Relaxed structures from a DFT study of Ti(CH3CH(CH3)O)(CH3C(CH3)O) adsorbed on N/Ti-terminated TiN(100)

They can include metastable forms and reference structures, such as a clean host or a free molecule. Learned potentials proposed many of the starting structures, and made any amorphous part.

A slab (C6H13N48O2Ti49, net moment 0.3 μB), relaxed in rev-vdW-DF2 with the first 48 atoms held:
118
Lattice="10.7848 0 0 -4.148 9.9552 0 0 0 25" pbc="T T F"
N 0.01 0 6
Ti 2.084 0.415 6
N 4.158 0.83 6
Ti 6.232 1.244 6
N 8.306 1.659 6
Ti -0.405 2.074 6
N 1.669 2.489 6
Ti 3.743 2.904 6
N 5.817 3.318 6
Ti 7.891 3.733 6
N -0.82 4.148 6
Ti 1.254 4.563 6
N 3.328 4.978 6
Ti 5.402 5.392 6
N 7.476 5.807 6
Ti -1.234 6.222 6
N 0.84 6.637 6
Ti 2.914 7.052 6
N 4.988 7.466 6
Ti 7.062 7.881 6
N -1.649 8.296 6
Ti 0.425 8.711 6
N 2.499 9.126 6
Ti 4.573 9.54 6
Ti 0.01 0 8.115
N 2.084 0.415 8.115
Ti 4.158 0.83 8.115
N 6.232 1.244 8.115
Ti 8.306 1.659 8.115
N -0.405 2.074 8.115
Ti 1.669 2.489 8.115
N 3.743 2.904 8.115
Ti 5.817 3.318 8.115
N 7.891 3.733 8.115
Ti -0.82 4.148 8.115
N 1.254 4.563 8.115
Ti 3.328 4.978 8.115
N 5.402 5.392 8.115
Ti 7.476 5.807 8.115
N -1.234 6.222 8.115
Ti 0.84 6.637 8.115
N 2.914 7.052 8.115
Ti 4.988 7.466 8.115
N 7.062 7.881 8.115
Ti -1.649 8.296 8.115
N 0.425 8.711 8.115
Ti 2.499 9.126 8.115
N 4.573 9.54 8.115
N 0.01 0.001 10.241
Ti 2.092 0.415 10.214
N 4.159 0.832 10.238
Ti 6.236 1.216 10.236
N 8.307 1.659 10.237
Ti -0.404 2.075 10.213
N 1.671 2.489 10.24
Ti 3.741 2.923 10.222
N 5.817 3.317 10.238
Ti 7.887 3.735 10.211
N -0.818 4.147 10.238
Ti 1.278 4.573 10.222
Ti 5.371 5.405 10.226
N 7.471 5.804 10.237
Ti -1.228 6.223 10.217
N 0.841 6.638 10.245
N 4.986 7.467 10.248
Ti 7.052 7.878 10.217
N -1.647 8.299 10.238
Ti 0.449 8.706 10.225
Ti 4.557 9.523 10.228
N 3.328 4.979 10.27
Ti 2.919 7.056 10.31
N 2.499 9.121 10.255
Ti 0.02 0.019 12.23
Ti 4.143 0.829 12.232
Ti 8.321 1.666 12.231
Ti 1.661 2.486 12.232
Ti 5.831 3.313 12.223
Ti -0.827 4.129 12.227
Ti 7.494 5.796 12.226
Ti -1.66 8.308 12.228
N 5.425 5.388 12.345
Ti 0.742 6.613 12.261
Ti 5.08 7.485 12.295
N 2.085 0.415 12.383
N 6.231 1.268 12.378
N -0.402 2.075 12.383
N 3.748 2.885 12.368
N 7.892 3.734 12.381
N 1.234 4.55 12.357
Ti 3.341 4.904 12.419
N -1.245 6.218 12.389
N 2.911 7.06 12.373
N 7.076 7.886 12.392
N 0.405 8.711 12.36
Ti 2.488 9.212 12.358
N 4.597 9.562 12.359
Ti 3.039 7.084 14.298
O 3.217 5.109 14.46
O 2.542 8.938 14.536
H 4.885 1.131 14.701
H 5.93 5.024 14.738
H 7.322 1.65 14.812
H 0.107 9.533 15.358
C 4.966 0.399 15.525
C 4.019 5.678 15.504
C 2.245 9.822 15.622
H 8.446 0.569 15.702
C 7.429 0.985 15.686
C 5.371 5.045 15.684
H 5.281 4.002 16.057
H 4.688 0.926 16.45
H 5.966 5.61 16.418
H 7.282 1.598 16.588
H 2.229 6.283 16.626
H 2.323 9.224 16.553
C 3.182 5.729 16.772
H 2.883 4.715 17.11
H 3.735 6.224 17.584

A slab (C6H13N48O2Ti49), relaxed in rev-vdW-DF2 with the first 48 atoms held:
118
Lattice="10.7848 0 0 -4.148 9.9552 0 0 0 25" pbc="T T F"
N 0.01 0 6
Ti 2.084 0.415 6
N 4.158 0.83 6
Ti 6.232 1.244 6
N 8.306 1.659 6
Ti -0.405 2.074 6
N 1.669 2.489 6
Ti 3.743 2.904 6
N 5.817 3.318 6
Ti 7.891 3.733 6
N -0.82 4.148 6
Ti 1.254 4.563 6
N 3.328 4.978 6
Ti 5.402 5.392 6
N 7.476 5.807 6
Ti -1.234 6.222 6
N 0.84 6.637 6
Ti 2.914 7.052 6
N 4.988 7.466 6
Ti 7.062 7.881 6
N -1.649 8.296 6
Ti 0.425 8.711 6
N 2.499 9.126 6
Ti 4.573 9.54 6
Ti 0.01 0 8.115
N 2.084 0.415 8.115
Ti 4.158 0.83 8.115
N 6.232 1.244 8.115
Ti 8.306 1.659 8.115
N -0.405 2.074 8.115
Ti 1.669 2.489 8.115
N 3.743 2.904 8.115
Ti 5.817 3.318 8.115
N 7.891 3.733 8.115
Ti -0.82 4.148 8.115
N 1.254 4.563 8.115
Ti 3.328 4.978 8.115
N 5.402 5.392 8.115
Ti 7.476 5.807 8.115
N -1.234 6.222 8.115
Ti 0.84 6.637 8.115
N 2.914 7.052 8.115
Ti 4.988 7.466 8.115
N 7.062 7.881 8.115
Ti -1.649 8.296 8.115
N 0.425 8.711 8.115
Ti 2.499 9.126 8.115
N 4.573 9.54 8.115
Ti 2.084 0.41 10.216
N 4.157 0.826 10.24
Ti 6.233 1.236 10.218
N 8.307 1.659 10.24
Ti -0.404 2.072 10.215
N 1.668 2.49 10.241
Ti 3.742 2.912 10.218
N 5.819 3.322 10.24
Ti 7.887 3.74 10.213
N -0.819 4.149 10.24
Ti 1.262 4.583 10.223
Ti 5.384 5.413 10.229
N 7.478 5.809 10.24
Ti -1.215 6.228 10.232
Ti 7.037 7.874 10.223
N -1.65 8.295 10.237
Ti 0.446 8.694 10.222
Ti 4.568 9.516 10.227
N -4.139 9.954 10.239
N 3.329 4.98 10.252
N 0.845 6.639 10.253
Ti 2.923 7.053 10.315
N 4.983 7.464 10.254
N 2.501 9.124 10.251
Ti 0.006 0.008 12.241
Ti 4.144 0.834 12.231
Ti 8.319 1.675 12.229
Ti 1.655 2.473 12.232
Ti 5.832 3.312 12.23
Ti -0.818 4.137 12.23
Ti 7.484 5.797 12.239
Ti -1.654 8.308 12.224
Ti 3.342 4.89 12.294
Ti 0.773 6.631 12.348
N 0.413 8.733 12.348
Ti 2.487 9.213 12.291
N 2.084 0.413 12.382
N 6.231 1.255 12.391
N -0.407 2.074 12.385
N 3.742 2.892 12.392
N 7.891 3.732 12.381
N 1.246 4.535 12.357
N 5.414 5.372 12.35
N -1.247 6.219 12.387
N 2.934 7.056 12.386
Ti 5.051 7.476 12.379
N 7.074 7.885 12.355
N 4.578 9.565 12.353
Ti 2.928 7.042 14.355
O 1.04 6.687 14.463
H 7.217 6.588 14.641
H 6.726 9.088 14.669
H -1.274 7.995 14.832
C 5.234 7.496 14.869
H 5.89 5.412 14.971
H 5.052 9.673 14.991
H -0.589 5.618 15.101
C 6.271 6.418 15.193
C 5.783 8.882 15.212
C 0.076 6.417 15.487
O 4.108 7.263 15.721
C -0.757 7.665 15.749
H -0.115 8.491 16.091
H 6.526 6.458 16.271
H 6.024 8.933 16.292
H 1.384 5.026 16.513
H -1.526 7.467 16.51
C 0.786 5.921 16.739
H 1.459 6.698 17.138
H 0.058 5.664 17.522

A slab (C6H13N48O2Ti49, net moment 0.2 μB), relaxed in rev-vdW-DF2 with the first 48 atoms held:
118
Lattice="10.7848 0 0 -4.148 9.9552 0 0 0 25" pbc="T T F"
N 0.01 0 6
Ti 2.084 0.415 6
N 4.158 0.83 6
Ti 6.232 1.244 6
N 8.306 1.659 6
Ti -0.405 2.074 6
N 1.669 2.489 6
Ti 3.743 2.904 6
N 5.817 3.318 6
Ti 7.891 3.733 6
N -0.82 4.148 6
Ti 1.254 4.563 6
N 3.328 4.978 6
Ti 5.402 5.392 6
N 7.476 5.807 6
Ti -1.234 6.222 6
N 0.84 6.637 6
Ti 2.914 7.052 6
N 4.988 7.466 6
Ti 7.062 7.881 6
N -1.649 8.296 6
Ti 0.425 8.711 6
N 2.499 9.126 6
Ti 4.573 9.54 6
Ti 0.01 0 8.115
N 2.084 0.415 8.115
Ti 4.158 0.83 8.115
N 6.232 1.244 8.115
Ti 8.306 1.659 8.115
N -0.405 2.074 8.115
Ti 1.669 2.489 8.115
N 3.743 2.904 8.115
Ti 5.817 3.318 8.115
N 7.891 3.733 8.115
Ti -0.82 4.148 8.115
N 1.254 4.563 8.115
Ti 3.328 4.978 8.115
N 5.402 5.392 8.115
Ti 7.476 5.807 8.115
N -1.234 6.222 8.115
Ti 0.84 6.637 8.115
N 2.914 7.052 8.115
Ti 4.988 7.466 8.115
N 7.062 7.881 8.115
Ti -1.649 8.296 8.115
N 0.425 8.711 8.115
Ti 2.499 9.126 8.115
N 4.573 9.54 8.115
Ti 2.093 0.418 10.218
N 4.16 0.829 10.248
N 8.305 1.659 10.245
Ti -0.411 2.072 10.218
N 1.674 2.491 10.238
Ti 3.774 2.892 10.227
Ti 7.868 3.721 10.221
N -0.821 4.148 10.238
Ti 1.26 4.56 10.21
N 3.328 4.979 10.241
Ti 5.404 5.371 10.22
N 7.475 5.806 10.24
Ti -1.235 6.22 10.212
N 0.839 6.637 10.238
Ti 2.909 7.079 10.236
N 4.986 7.464 10.238
Ti 7.054 7.881 10.213
N -1.65 8.295 10.241
Ti 0.439 8.727 10.226
Ti 4.549 9.547 10.224
N -4.14 9.952 10.238
Ti 6.228 1.242 10.308
N 5.817 3.317 10.271
N 2.498 9.13 10.252
Ti 1.653 2.5 12.227
Ti -0.812 4.167 12.227
Ti 3.315 4.985 12.229
Ti 7.483 5.809 12.232
Ti 0.825 6.63 12.229
Ti 5.001 7.466 12.228
Ti -1.659 8.277 12.23
Ti -4.128 9.942 12.229
Ti 4.068 0.808 12.294
Ti 8.404 1.683 12.264
N 3.721 2.908 12.347
Ti 2.512 9.047 12.348
N 2.071 0.409 12.392
N 6.235 1.236 12.377
N -0.393 2.078 12.389
Ti 5.803 3.387 12.423
N 7.913 3.746 12.356
N 1.253 4.562 12.38
N 5.398 5.411 12.366
N -1.236 6.221 12.382
N 2.915 7.032 12.392
N 7.061 7.88 12.382
N 0.4 8.688 12.358
N 4.594 9.54 12.358
Ti 6.129 1.21 14.307
O 5.929 3.183 14.45
O 2.435 9.298 14.52
H 3.22 3.131 14.761
H 4.616 7.745 14.802
H 2.17 7.329 15.027
C 5.177 2.633 15.539
C 2.604 8.248 15.472
C 3.791 3.199 15.697
C 4.086 8.007 15.733
H 3.826 4.268 16.006
H 4.557 8.914 16.142
H 4.228 7.177 16.441
H 3.239 2.649 16.474
H 0.787 8.786 16.52
H 7.011 2.24 16.678
C 1.845 8.588 16.748
C 6.019 2.72 16.801
H 6.223 3.775 17.081
H 2.273 9.486 17.223
H 1.901 7.759 17.468
H 5.508 2.228 17.642

A slab (C6H13N48O2Ti49), relaxed in rev-vdW-DF2 with the first 48 atoms held:
118
Lattice="10.7848 0 0 -4.148 9.9552 0 0 0 25" pbc="T T F"
N 0.01 0 6
Ti 2.084 0.415 6
N 4.158 0.83 6
Ti 6.232 1.244 6
N 8.306 1.659 6
Ti -0.405 2.074 6
N 1.669 2.489 6
Ti 3.743 2.904 6
N 5.817 3.318 6
Ti 7.891 3.733 6
N -0.82 4.148 6
Ti 1.254 4.563 6
N 3.328 4.978 6
Ti 5.402 5.392 6
N 7.476 5.807 6
Ti -1.234 6.222 6
N 0.84 6.637 6
Ti 2.914 7.052 6
N 4.988 7.466 6
Ti 7.062 7.881 6
N -1.649 8.296 6
Ti 0.425 8.711 6
N 2.499 9.126 6
Ti 4.573 9.54 6
Ti 0.01 0 8.115
N 2.084 0.415 8.115
Ti 4.158 0.83 8.115
N 6.232 1.244 8.115
Ti 8.306 1.659 8.115
N -0.405 2.074 8.115
Ti 1.669 2.489 8.115
N 3.743 2.904 8.115
Ti 5.817 3.318 8.115
N 7.891 3.733 8.115
Ti -0.82 4.148 8.115
N 1.254 4.563 8.115
Ti 3.328 4.978 8.115
N 5.402 5.392 8.115
Ti 7.476 5.807 8.115
N -1.234 6.222 8.115
Ti 0.84 6.637 8.115
N 2.914 7.052 8.115
Ti 4.988 7.466 8.115
N 7.062 7.881 8.115
Ti -1.649 8.296 8.115
N 0.425 8.711 8.115
Ti 2.499 9.126 8.115
N 4.573 9.54 8.115
N 0.011 0.001 10.24
Ti 2.088 0.439 10.228
Ti 6.211 1.262 10.223
N 8.306 1.66 10.237
Ti -0.381 2.08 10.224
Ti 7.872 3.727 10.232
N -0.821 4.147 10.238
Ti 1.273 4.542 10.228
Ti 5.395 5.371 10.225
N 7.475 5.807 10.239
Ti -1.232 6.215 10.214
N 0.838 6.633 10.24
Ti 2.915 7.043 10.218
N 4.989 7.465 10.241
Ti 7.061 7.883 10.216
N -1.651 8.297 10.24
Ti 0.423 8.72 10.218
N 2.5 9.129 10.24
Ti 4.573 9.546 10.216
N 4.156 0.831 10.251
N 1.673 2.491 10.253
Ti 3.735 2.902 10.315
N 5.811 3.316 10.256
N 3.328 4.976 10.252
Ti 8.31 1.645 12.226
Ti -0.825 4.159 12.235
Ti 7.474 5.818 12.233
Ti 0.825 6.644 12.229
Ti 5.001 7.481 12.232
Ti -1.662 8.28 12.23
Ti 2.512 9.12 12.23
Ti -4.134 9.947 12.242
Ti 4.17 0.742 12.292
N 1.243 4.583 12.35
Ti 3.314 5.064 12.293
N 2.078 0.39 12.353
N 6.244 1.223 12.35
N -0.417 2.071 12.355
Ti 1.605 2.48 12.378
N 3.722 2.9 12.384
Ti 5.889 3.33 12.356
N 7.907 3.736 12.374
N 5.409 5.419 12.356
N -1.234 6.222 12.382
N 2.914 7.063 12.391
N 7.063 7.882 12.386
N 0.426 8.7 12.391
N 4.572 9.541 12.382
Ti 3.722 2.895 14.352
O 5.604 3.261 14.477
H -0.538 3.409 14.636
H -0.101 0.887 14.661
H 8.183 2.337 14.749
H 7.828 4.837 14.822
C 1.418 2.452 14.871
H 1.564 0.272 14.978
H 0.809 4.548 14.998
C 0.846 1.073 15.204
C 0.404 3.547 15.202
H 6.973 1.235 15.49
C 7.482 2.203 15.593
C 6.473 3.345 15.619
H 6.374 5.513 15.632
O 2.551 2.656 15.722
C 7.133 4.718 15.671
H 0.605 1.018 16.284
H 0.132 3.498 16.276
H 8.084 2.196 16.514
H 5.838 3.227 16.52
H 7.716 4.832 16.597

A slab (C6H13N48O2Ti49, net moment 0.2 μB), relaxed in rev-vdW-DF2 with the first 48 atoms held:
118
Lattice="10.7848 0 0 -4.148 9.9552 0 0 0 25" pbc="T T F"
N 0.01 0 6
Ti 2.084 0.415 6
N 4.158 0.83 6
Ti 6.232 1.244 6
N 8.306 1.659 6
Ti -0.405 2.074 6
N 1.669 2.489 6
Ti 3.743 2.904 6
N 5.817 3.318 6
Ti 7.891 3.733 6
N -0.82 4.148 6
Ti 1.254 4.563 6
N 3.328 4.978 6
Ti 5.402 5.392 6
N 7.476 5.807 6
Ti -1.234 6.222 6
N 0.84 6.637 6
Ti 2.914 7.052 6
N 4.988 7.466 6
Ti 7.062 7.881 6
N -1.649 8.296 6
Ti 0.425 8.711 6
N 2.499 9.126 6
Ti 4.573 9.54 6
Ti 0.01 0 8.115
N 2.084 0.415 8.115
Ti 4.158 0.83 8.115
N 6.232 1.244 8.115
Ti 8.306 1.659 8.115
N -0.405 2.074 8.115
Ti 1.669 2.489 8.115
N 3.743 2.904 8.115
Ti 5.817 3.318 8.115
N 7.891 3.733 8.115
Ti -0.82 4.148 8.115
N 1.254 4.563 8.115
Ti 3.328 4.978 8.115
N 5.402 5.392 8.115
Ti 7.476 5.807 8.115
N -1.234 6.222 8.115
Ti 0.84 6.637 8.115
N 2.914 7.052 8.115
Ti 4.988 7.466 8.115
N 7.062 7.881 8.115
Ti -1.649 8.296 8.115
N 0.425 8.711 8.115
Ti 2.499 9.126 8.115
N 4.573 9.54 8.115
N 0.011 0.001 10.241
Ti 2.085 0.416 10.212
N 4.157 0.831 10.238
Ti 6.231 1.251 10.219
N 8.308 1.662 10.239
Ti -0.408 2.081 10.213
N 1.669 2.491 10.24
Ti 3.746 2.929 10.222
N 5.817 3.32 10.245
Ti 7.876 3.752 10.224
N -0.818 4.15 10.239
Ti 1.274 4.57 10.22
Ti -1.261 6.215 10.235
N 0.838 6.636 10.241
Ti 2.937 7.028 10.227
N 4.989 7.465 10.248
Ti 7.052 7.862 10.226
N -1.65 8.297 10.238
Ti 0.429 8.707 10.21
N 2.499 9.12 10.237
Ti 4.573 9.531 10.218
N 3.33 4.978 10.271
Ti 5.403 5.397 10.308
N 7.472 5.806 10.252
Ti 0.024 0.017 12.23
Ti 4.143 0.815 12.227
Ti 8.322 1.655 12.229
Ti 1.671 2.482 12.232
Ti -0.815 4.136 12.228
Ti 0.828 6.646 12.228
Ti -1.648 8.312 12.228
Ti 2.482 9.137 12.226
Ti 5.833 3.219 12.265
Ti 7.554 5.825 12.348
N 2.901 7.071 12.346
Ti 4.973 7.558 12.294
N 2.085 0.417 12.382
N 6.233 1.232 12.39
N -0.404 2.076 12.382
N 3.739 2.879 12.356
N 7.9 3.714 12.359
N 1.236 4.56 12.365
Ti 3.259 4.965 12.423
N 5.411 5.393 12.377
N -1.216 6.229 12.391
N 7.073 7.913 12.358
N 0.425 8.712 12.38
N 4.573 9.555 12.392
Ti 5.395 5.497 14.307
O 3.494 4.93 14.449
O 7.292 5.806 14.518
H -1.142 4.504 14.802
H 2.511 7.455 14.758
H -1.822 6.879 15.03
C 3.716 5.836 15.538
C -2.471 6.094 15.471
C -1.624 4.854 15.729
C 2.666 6.903 15.695
H 1.691 6.466 16.006
H 8.535 4.035 16.116
H -0.826 5.07 16.455
H 7.055 7.509 16.524
H 2.967 7.625 16.471
H 4.775 4.29 16.68
C 7.683 6.634 16.749
C 3.955 5.025 16.801
H 3.056 4.436 17.08
H 7.052 5.864 17.221
H -2.327 6.932 17.471
H 4.214 5.685 17.642
